Computed properties of AgAlTiTe4 (I-4)

This crystal was built from AgAlSnTe4 (I-4; itself a constructed crystal) by replacing Sn by Ti.

VASP relaxed the cell in r2SCAN, with PBE PAW potentials (Al, Ti_sv, Ag, Te), a 450 eV cutoff, Gaussian smearing of 0.1 eV. That geometry also served for the hybrid HSE06 (VASP). A copy was also relaxed with PBEsol (GPAW) and the machine-learned potential MACE-MPA-0.

Computing times, on virtual CPUs of a shared Intel Xeon server
Method | k-points | One run
r2SCAN (VASP) | 8×8×8 | not given
r2SCAN (GPAW) | 8×8×8 | 6.1 min on 8 CPUs
PBEsol (GPAW) | 8×8×8 | 3.3 min on 4 CPUs
HSE06 (VASP) | 8×8×8 | not given
MACE-MPA-0 | n/a | under 1 s on 1 CPU
PBEsol+DMFT (w2dynamics) | 6×6×6 | not given
One run is the wall time to compute the 7-atom cell from scratch, at fixed geometry with those k-points, plus any analysis of its bands, orbitals and charges, which differs between methods. HSE06 (VASP) takes its exact exchange from every second k-point along each axis. DMFT's k-points and times are for primitive cells, which can have fewer atoms, and one run covers its bands and all the iterations of its loop.

Spin-orbit coupling is left out of the properties listed below, though the crystal holds Te.

{"space_group": "I-4 (No. 82)", "abc_angstrom": [6.25, 6.25, 11.822], "angles": [90, 90, 90], "sites": [["Al", "2d", 0.5, 0, 0.25], ["Ag", "2a", 0, 0, 0], ["Ti", "2b", 0, 0, 0.5], ["Te", "8g", 0.2354, 0.2414, 0.3672]]}

Ti has 4 Te at 2.63 Å; Al has 4 Te at 2.63 Å; Ag has 4 Te at 2.79 Å.

Property | Method and value
Band gap (eV) | r2SCAN gives 0.87, HSE06 gives 1.40, PBEsol gives 0.46
Formation energy (eV/atom) | r2SCAN gives −0.476, PBEsol gives −0.295, MACE-MPA-0 gives −0.393
Volume per atom (Å³) | r2SCAN gives 32.98, PBEsol gives 30.80, MACE-MPA-0 gives 33.97
Bulk modulus (GPa) | MACE-MPA-0 gives 16
Harmonic-mean electron mass (m_e) | r2SCAN gives 0.783, PBEsol gives 0.645
Harmonic-mean hole mass (m_e) | PBEsol gives 0.49

In r2SCAN the gap is indirect; the valence edge is mainly Te p; the conduction edge is mainly Ti d. Dynamical mean-field theory (PBEsol+DMFT in w2dynamics; U = 3.7 eV and J = 0.57 eV on Ti d; a static U of 2 eV on Te p) describes the paramagnet at 600 K. Such results depend on U and J, and a gap is typically 0.6 eV off. The paramagnet is an insulator, whose states are 13% Ti d just below the gap and 78% just above. It has a gap of about 0.7 eV and no large unscreened d moment.

At 0 K, MACE-MPA-0 finds no imaginary vibration in a supercell of 56 atoms.